Relaxed structures: amorphous Hf53Ge28Zn19 oxide

A learned potential made each cell by melting and quenching, and DFT then relaxed it at 0 K.

A cell of the glass, with its volume free (Ge10Hf19O65Zn7), relaxed in r2SCAN+rVV10:
101
Lattice="10.9117 0 0 0 10.9117 0 0 0 10.9117" pbc="T T T"
Hf 6.992 5.347 0.394
O 2.34 6.732 0.587
Hf 2.9 10.709 0.74
O 7.037 1.892 0.794
O 4.748 0.262 0.89
O 8.752 4.193 0.874
O 10.536 6.307 0.9
O 7 7.284 0.855
O 10.678 0.166 0.964
Hf 9.018 1.465 1.078
O 4.218 3.2 1.187
Zn 2.269 2.62 1.391
O 1.587 4.347 1.354
Hf 3.558 5.226 1.394
Hf 0.747 7.797 1.677
Hf 5.427 1.802 1.923
O 2.252 9.268 1.975
Hf 10.49 4.51 2.092
O 5.884 5.275 2.102
O 4.096 7.02 2.298
O 10.169 8.773 2.43
O 2.714 1.104 2.5
Hf 6.072 7.447 2.549
O 8.466 0.143 2.642
O 9.832 2.524 2.643
O 5.156 9.077 3.342
Ge 8.886 9.446 3.326
O 6.462 3.174 3.351
O 3.71 4.656 3.42
O 9.597 5.653 3.506
O 1.485 7.195 3.502
Hf 3.258 8.383 3.524
O 7.758 8.123 3.551
O 5.363 1.007 3.842
O 0.834 4.354 3.841
Ge 5.452 4.62 3.836
O 0.459 0.44 4.066
Ge 2.152 0.69 4.137
Hf 9.593 1.256 4.274
O 6.127 6.23 4.332
O 2.969 10.14 4.623
Zn 2.489 3.837 4.73
Hf 0.358 6.023 4.785
Zn 4.978 10.346 4.895
Ge 6.13 2.23 4.962
Hf 8.112 6.457 4.951
O 9.188 10.106 4.952
O 2.717 1.92 5.248
O 7.74 1.546 5.33
O 9.877 7.464 5.274
O 5.242 3.747 5.422
O 3.685 7.774 5.438
O 10.304 2.442 5.619
O 8.125 4.606 5.696
O 1.678 6.449 6.309
Ge 9.403 3.671 6.423
Zn 5.424 7.6 6.425
O 7.391 7.575 6.399
O 5.405 1.48 6.463
O 10.691 4.911 6.518
O 0.93 9.121 6.55
Ge 2.321 8.065 6.574
Hf 9.835 8.953 6.627
O 5.456 9.689 6.644
O 2.717 4.103 6.655
Zn 7.027 0.312 6.808
Hf 3.642 2.319 7.137
O 8.489 10.232 7.65
O 8.912 3.012 7.946
Hf 1.368 4.997 7.892
O 5.641 6.19 7.925
O 9.454 7.596 7.979
O 3.379 8.371 7.954
O 3.513 0.632 8.191
O 1.454 2.855 8.412
Zn 7.384 7.151 8.366
Hf 4.683 10.015 8.519
O 4.647 3.332 8.642
O 1.003 7.053 8.671
Ge 4.733 5.08 8.912
O 3.051 5.7 8.946
O 6.325 0.422 8.956
O 0.28 0.11 9.078
O 6.477 8.821 9.168
O 10.697 5.011 9.276
Ge 7.747 10.056 9.298
Ge 0.779 1.751 9.573
Zn 6.207 2.212 9.627
Hf 9.066 3.961 9.666
O 6.982 3.926 9.785
O 8.348 6.005 9.777
Hf 10.179 7.014 9.761
Hf 2.52 7.637 9.764
O 9.12 8.905 10.127
O 3.485 9.405 10.207
O 8.669 0.333 10.265
Ge 10.363 10.169 10.43
O 10.318 2.492 10.516
O 0.674 8.661 10.631
O 4.958 5.486 10.65
O 2.063 1.417 10.751

A cell of the glass, with its volume free (Ge10Hf19O65Zn7), relaxed in r2SCAN+rVV10:
101
Lattice="10.6478 0 0 0 10.6478 0 0 0 10.6478" pbc="T T T"
O 0.535 5.382 0.33
O 9.699 8.088 0.422
Hf 1.488 0.673 0.682
O 5.152 2.572 0.704
Hf 7.006 3.235 0.686
O 9.186 3.363 0.801
O 5.742 5.223 0.783
Hf 5.6 8.605 0.774
O 3.801 9.586 0.924
O 3.093 4.227 1.108
O 3.107 1.687 1.531
O 8.381 5.867 1.573
O 6.015 10.36 1.919
Hf 1.402 4.693 1.992
O 0.174 1.297 2.13
O 7.925 1.764 2.121
O 7.174 7.947 2.153
O 4.842 7.443 2.347
Hf 9.164 7.831 2.331
Ge 9.571 2.463 2.479
Hf 4.326 3.322 2.504
Hf 6.467 5.972 2.504
Hf 3.888 0.071 2.57
O 6.47 3.737 2.642
O 1.904 10.395 2.656
Ge 7.454 0.202 2.787
O 8.912 9.861 2.809
O 10.38 3.922 3.059
O 1.91 6.351 3.052
O 0.247 8.566 3.504
O 4.67 1.673 3.649
O 2.432 3.611 3.583
O 4.661 5.13 3.555
O 9.803 6.481 3.705
Hf 0.193 10.57 3.797
Hf 3.814 6.841 3.864
O 9.518 1.533 4.148
O 7.349 5.519 4.313
O 4.24 9.833 4.354
O 7.02 0.51 4.456
Zn 6.733 3.609 4.549
Ge 0.704 7.067 4.46
Zn 9.363 4.803 4.65
Ge 1.895 4.042 5.201
O 0.728 5.355 5.293
O 5.289 7.277 5.305
O 2.405 7.476 5.268
Hf 5.158 0.71 5.498
O 1.403 10.382 5.467
O 8.362 3.3 5.696
Zn 2.953 9.33 5.771
Hf 8.433 1.181 5.915
O 0.988 2.708 5.897
O 5.703 2.713 5.869
Zn 6.945 6.122 6.048
O 9.651 10.265 5.957
O 3.249 4.707 6.148
O 0.006 7.787 6.126
O 3.481 1.577 6.396
O 8.998 5.579 6.645
O 6.731 0.368 6.823
Ge 5.288 8.126 6.843
O 4.587 9.707 6.919
Ge 0.466 9.689 6.954
Ge 1.851 1.715 7.089
Zn 2.592 6.56 7.104
O 7.027 7.854 7.245
Hf 4.499 3.46 7.314
Ge 10.229 6.632 7.429
O 6.198 4.875 7.474
Hf 8.151 3.945 7.723
O 2.118 8.989 7.685
O 0.691 0.665 7.836
O 8.392 1.932 7.876
O 4.342 7.065 7.872
O 1.053 5.952 8.104
O 2.442 2.986 8.208
O 10.24 8.776 8.304
O 5.092 2.032 8.647
Hf 6.546 0.593 8.834
Ge 7.838 8.092 8.847
O 9.81 3.985 8.903
O 9.028 6.722 8.86
Zn 1.096 4.179 9.206
O 4.107 4.409 9.184
O 8.083 9.736 9.274
Hf 3.28 9.286 9.472
Hf 5.321 5.903 9.575
O 5.381 9.76 9.572
O 2.959 0.637 9.716
Zn 9.416 1.986 9.745
O 7.428 4.491 9.695
O 6.787 7.388 10.048
Ge 10.358 9.32 9.993
O 7.455 1.627 10.23
Hf 3.467 2.608 10.183
O 4.218 7.448 10.319
O 10.228 0.369 10.416
Hf 9.257 5.329 10.541
O 1.442 9.3 10.469
O 1.347 2.626 10.565

A cell of the glass, with its volume free (Ge10Hf19O65Zn7), relaxed in r2SCAN+rVV10:
101
Lattice="10.9202 0 0 0 10.9202 0 0 0 10.9202" pbc="T T T"
O 0.528 4.779 0.015
Hf 0.488 8.54 0.432
Ge 0.714 0.793 0.472
O 2.408 1.279 0.682
O 7.824 7.171 0.717
O 8.847 4.458 0.858
Ge 9.208 6.155 0.901
O 6.082 5.167 1.035
O 1.826 7.154 1.143
O 9.547 9.007 1.273
Hf 5.822 7.175 1.358
O 6.957 9.575 1.419
Ge 5.349 10.295 1.442
O 4.373 8.873 1.59
Hf 3.63 2.387 1.825
Hf 1.246 5.337 1.783
O 10.592 0.677 1.913
O 2.821 4.179 1.902
Hf 7.179 3.701 1.983
Hf 8.545 10.911 2.089
O 7.848 1.84 2.337
O 4.681 0.632 2.44
O 10.127 6.35 2.375
O 4.201 6.536 2.389
O 1.325 9.281 2.395
O 5.343 3.204 2.776
Hf 2.889 8.047 2.812
O 0.229 4.092 3.063
O 6.823 7.569 3.208
Zn 8.835 8.097 3.172
Zn 4.219 4.842 3.389
Zn 0.338 10.467 3.473
O 2.454 1.886 3.62
O 7.923 4.636 3.594
Zn 5.955 1.529 3.748
O 1.694 6.625 3.714
O 6.963 10.847 3.762
O 9.261 9.966 3.872
Hf 9.74 5.175 4.293
Hf 0.965 3.074 4.607
O 3.964 8.308 4.625
O 2.778 4.377 4.698
O 5.278 5.66 4.776
O 9.508 7.14 4.751
Hf 5.824 7.525 4.937
O 0.504 0.714 5.005
Ge 3.185 1.305 5.147
O 9.93 3.114 5.133
O 4.761 2.001 5.233
Ge 7.82 10.413 5.218
Ge 2.029 5.862 5.291
Zn 6.772 4.733 5.438
O 3.088 10.551 5.412
O 0.541 4.957 5.61
O 7.536 8.742 5.72
O 8.755 0.778 6.035
O 2.206 2.368 6.252
O 7.162 3.124 6.31
O 8.897 5.192 6.256
Ge 10.427 0.297 6.391
O 6.28 10.898 6.365
O 6.823 6.531 6.534
O 2.502 7.023 6.496
Hf 8.765 7.251 6.632
Hf 3.158 8.972 6.607
Zn 5.815 1.936 6.826
Hf 9.012 3.255 6.936
O 10.044 9.571 6.926
O 5.144 8.326 7.181
O 10.727 1.825 7.418
O 1.542 9.571 7.528
O 10.544 7.068 7.645
Ge 5.742 9.967 7.744
Ge 1.4 2.584 7.831
O 1.465 4.254 8.232
O 4.08 10.339 8.215
Ge 0.218 8.685 8.26
Hf 6.119 6.871 8.528
O 5.406 1.656 8.654
O 8.395 2.138 8.673
O 9.699 4.422 8.704
O 7.997 7.563 8.664
O 2.167 1.481 8.841
O 5.842 5.023 8.816
O 7.042 10.055 8.915
Hf 0.415 5.747 9.151
O 1.26 7.652 9.455
O 10.052 9.245 9.573
Hf 3.8 1.021 9.748
Hf 7.068 1.106 9.782
Hf 9.309 3.202 10.209
O 5.756 7.749 10.287
Zn 5.558 4.076 10.362
Hf 8.242 8.865 10.366
O 10.794 1.988 10.45
O 10.083 6.883 10.52
O 1.224 10.226 10.642
O 5.334 0.112 10.774
O 8.38 0.104 10.91
O 4.353 2.674 10.861
O 7.264 2.807 10.874

A cell of the glass, with its volume free (Ge10Hf19O64Zn6), relaxed in r2SCAN+rVV10:
99
Lattice="10.7818 0 0 0 10.7818 0 0 0 10.7818" pbc="T T T"
O 2.076 9.784 0.02
O 3.694 1.235 0.054
Ge 4.957 7.767 0.211
O 8.01 10.563 0.223
O 9.085 6.261 0.342
Hf 8.421 4.178 0.476
O 6.429 3.052 0.597
O 0.145 0.993 0.691
O 1.624 5.722 0.765
O 6.386 8.634 0.791
Hf 1.807 7.9 0.995
O 10.677 8.377 1.332
Hf 2.172 0.756 1.365
Hf 8.983 0.992 1.397
O 3.818 7.718 1.553
Zn 0.777 4.274 1.731
Ge 9.624 7.11 1.77
O 7.127 5.109 1.874
Ge 5.873 3.873 2.025
O 1.587 2.578 2.215
O 8.816 2.971 2.15
O 4.285 4.424 2.549
O 2.171 9.914 2.564
O 7.129 0.143 2.738
O 8.32 7.717 2.738
Hf 6.611 8.899 2.818
O 3.826 1.465 2.938
O 10.308 5.818 2.893
O 1.878 7.21 2.955
Hf 3.757 6.355 3.319
O 5.682 7.119 3.302
O 6.351 2.837 3.387
O 4.853 9.873 3.424
O 9.612 0.979 3.455
Zn 7.358 6.148 3.521
Hf 2.863 3.095 3.734
O 2.008 4.945 3.748
Hf 5.612 0.975 3.909
Ge 3.146 9.543 3.971
Hf 8.373 2.666 4.122
Ge 0.805 6.255 4.123
O 8.108 4.686 4.563
O 3.594 7.981 4.611
Zn 8.657 10.522 4.652
O 7.457 9.069 4.779
Zn 0.197 1.029 5.005
O 1.706 2.105 5.114
O 7.348 1.276 5.198
O 4.154 5.608 5.294
O 0.833 7.565 5.285
O 2.422 10.339 5.315
O 4.007 2.904 5.411
O 9.758 2.8 5.613
O 4.942 0.499 5.785
O 0.455 5.264 5.85
O 6.845 6.7 5.825
O 10.129 10.374 5.871
Ge 7.414 5.054 6.154
Hf 3.146 1.167 6.271
Hf 4.675 7.364 6.268
Ge 7.487 8.424 6.445
O 6.262 3.862 6.541
Ge 10.248 4.092 6.683
O 5.816 8.825 6.898
Zn 6.507 0.56 6.971
Hf 4.287 4.261 7.03
Hf 1.304 6.912 7.121
O 9.011 7.734 7.061
O 8.807 5.042 7.233
O 3.094 7.904 7.296
O 7.872 9.984 7.514
O 3.621 2.487 7.842
O 5.107 6.045 7.75
Hf 9.956 9.762 7.755
O 2.462 5.221 7.864
O 0.86 8.724 7.996
O 2.672 0.304 8.241
O 0.131 3.536 8.177
O 10.468 0.675 8.544
O 0.047 6.209 8.658
O 6.213 0.613 8.909
O 5.179 3.957 9.015
Hf 8.855 6.784 9.015
Hf 2.687 9.09 8.984
O 6.884 7.331 9.125
Ge 3.045 1.726 9.306
Ge 5.962 5.596 9.262
O 9.013 8.726 9.448
O 7.636 4.96 9.523
Hf 1.382 5.081 9.64
Hf 7.063 9.581 9.619
Hf 10.59 2.189 9.733
Zn 6.012 2.308 9.667
O 4.668 8.901 9.67
O 2.234 7.303 9.831
O 1.833 2.859 9.928
O 8.726 2.263 10.459
O 5.078 6.05 10.722
O 10.492 4.106 10.776

A cell of the glass, with its volume free (Ge10Hf19O65Zn7), relaxed in r2SCAN+rVV10:
101
Lattice="10.7159 0 0 0 10.7159 0 0 0 10.7159" pbc="T T T"
O 8.69 0.899 0.019
Hf 4.479 3.344 0.025
Hf 1.823 5.46 0.079
O 0.52 1.218 0.305
Zn 4.868 0.056 0.386
Hf 7.245 4.955 0.475
O 2.383 3.551 0.635
O 8.535 3.322 0.664
Hf 9.612 7.122 0.678
O 3.674 1.534 0.859
Hf 9.683 10.138 1.04
Ge 1.956 1.854 1.134
O 6.114 6.569 1.129
O 0.374 8.564 1.175
Hf 7.226 1.766 1.3
O 5.966 3.574 1.398
O 0.156 5.585 1.494
O 4.331 8.259 1.575
Hf 2.265 8.399 1.83
O 2.088 10.442 1.981
O 7.79 10.525 1.999
O 8.34 5.541 2.165
O 2.341 6.324 2.211
O 8.973 8.325 2.319
O 5.597 0.999 2.353
Ge 5.326 7.199 2.598
O 1.304 2.184 2.779
O 10.201 0.228 2.887
O 8.151 2.572 3.142
Ge 0.915 5.606 3.121
Ge 8.821 4.221 3.187
Ge 7.727 9.174 3.182
Ge 1.214 0.461 3.369
O 6.338 8.214 3.567
Ge 4.676 1.48 3.753
O 10.489 4.306 3.776
O 4.594 6.123 3.758
O 3.183 8.494 3.823
O 2.966 0.989 4.187
Zn 8.969 1.015 4.171
O 0.834 7.081 4.176
O 5.165 3.054 4.35
O 2.076 4.844 4.397
O 8.035 4.638 4.742
O 1.152 9.977 4.685
O 7.947 9.98 4.712
O 5.133 0.182 4.85
Hf 2.865 6.751 4.809
O 9.064 7.438 5.115
Zn 6.955 3.01 5.212
Zn 5.135 4.797 5.264
Hf 3.226 9.916 5.31
O 10.398 1.856 5.435
Hf 1.018 3.37 5.457
Ge 8.137 6.145 5.722
Hf 0.021 8.419 5.737
O 7.711 1.417 5.835
O 6.404 6.314 5.875
O 4.795 9.032 6.216
O 2.158 8.175 6.285
Hf 6.522 10.321 6.293
O 3.913 5.927 6.402
O 2.713 2.943 6.593
O 0.26 4.384 6.841
O 10.014 9.974 6.754
O 6.237 3.699 6.916
O 2.475 0.287 6.95
Hf 9.338 1.069 7.076
O 8.568 5.632 7.339
Hf 5.379 7.452 7.254
O 5.171 1.035 7.376
O 0.115 7.228 7.369
O 6.985 8.665 7.402
Ge 3.561 1.752 7.664
Zn 3.247 4.596 7.709
O 7.55 0.346 8.05
Zn 6.899 5.116 8.138
O 0.143 1.425 8.395
Hf 6.557 2.257 8.397
O 8.631 2.667 8.412
Hf 10.303 5.517 8.429
Ge 1.472 0.287 8.486
Hf 1.804 7.722 8.536
O 3.816 7.881 8.49
O 4.274 3.148 8.654
O 1.985 5.631 8.677
O 6.008 6.61 8.999
O 1.089 9.494 9.142
O 2.781 1.199 9.202
Zn 7.385 9.378 9.27
O 6.438 3.967 9.628
O 0.226 4.148 9.858
O 0.318 6.829 9.904
Hf 9.86 2.483 10.046
O 8.679 5.842 10.049
O 5.613 9.273 10.218
O 5.973 1.606 10.32
Hf 4.676 7.418 10.342
O 8.824 8.793 10.441
O 3.957 5.343 10.597
O 2.581 7.59 10.627

A cell of the glass, with its volume free (Ge10Hf19O65Zn7), relaxed in r2SCAN+rVV10:
101
Lattice="10.8299 0 0 0 10.8299 0 0 0 10.8299" pbc="T T T"
Ge 9.785 6.955 0.019
Ge 7.92 1.788 0.206
Ge 0.387 2.258 0.238
O 1.049 0.688 0.407
O 8.874 5.443 0.401
O 7.218 3.359 0.519
Hf 4.847 8.508 0.708
O 5.511 1.513 0.883
Hf 4.916 3.544 0.882
O 9.352 8.39 0.863
O 0.319 6.326 0.993
Hf 2.325 6.435 1.035
O 3.13 4.53 1.192
O 8.264 0.497 1.272
Hf 7.754 9.392 1.374
O 0.525 3.278 1.653
O 3.06 10.427 1.673
Zn 10.147 4.882 1.847
O 4.086 7.07 1.844
O 6.565 7.655 1.799
O 5.759 9.946 1.848
O 5.801 4.757 2.328
O 3.813 2.461 2.485
Hf 4.62 0.626 2.559
O 1.985 8.318 2.844
O 0.11 10.363 2.765
Hf 2.306 3.76 2.949
Ge 1.818 10.037 2.883
O 1.772 5.69 2.95
Hf 5.519 6.599 3.244
Zn 7.333 4.089 3.337
O 8.307 9.439 3.39
O 9.234 4.732 3.527
O 8.078 2.315 3.857
Ge 9.984 9.359 3.889
O 10.547 7.714 4.02
O 2.584 0.263 4.126
O 1.052 2.528 4.262
O 5.396 0.253 4.365
Zn 10.014 3.087 4.35
O 3.829 6.837 4.418
O 3.401 4.143 4.547
Hf 1.767 7.128 4.465
Zn 6.867 9.79 4.669
O 6.348 5.224 4.772
Zn 9.577 6.182 4.778
O 6.049 8.031 4.83
O 0.585 5.501 5.232
Ge 1.905 1.411 5.352
O 10.238 10.159 5.387
Ge 7.756 1.95 5.541
O 2.532 8.607 5.671
Hf 4.804 4.173 5.826
O 6.184 2.648 5.967
O 7.631 0.254 6.07
Zn 5.016 0.93 6.125
Hf 4.343 7.977 6.096
O 3.363 2.015 6.209
O 9.231 2.719 6.194
Zn 6.872 6.495 6.267
O 8.705 6.907 6.317
O 4.785 6.07 6.611
O 1.13 0.846 6.8
Ge 0.828 5.099 6.903
O 0.993 3.367 7.116
O 0.358 7.898 7.069
Hf 10.776 10.042 7.277
O 2.24 5.991 7.36
O 6.484 8.671 7.505
O 5.618 0.375 7.831
O 4.061 3.95 7.751
O 10.188 5.319 7.84
Ge 9.659 7.211 7.835
O 9.096 9.045 7.995
O 9.495 0.734 8.097
O 3.792 7.868 8.087
Hf 7.592 10.496 8.124
Hf 9.921 2.736 8.172
Hf 2.642 2.562 8.265
O 6.509 6.018 8.265
O 8.214 3.599 8.616
Hf 4.37 5.809 8.683
Hf 1.874 7.604 8.661
O 3.054 0.715 8.829
O 1.285 9.603 8.783
Ge 6.761 7.801 9.023
O 8.377 6.927 9.345
O 10.768 7.259 9.417
O 0.933 2.84 9.474
O 7.161 1.134 9.574
Hf 5.04 0.993 9.678
Hf 7.46 4.894 9.823
O 2.693 6.011 9.853
O 3.924 2.657 9.994
O 5.381 7.32 10.038
O 7.115 9.296 10.065
O 5.448 4.763 10.159
Hf 2.335 10.317 10.309
O 9.56 2.295 10.43
O 4.38 10.111 10.36
O 2.532 8.314 10.775
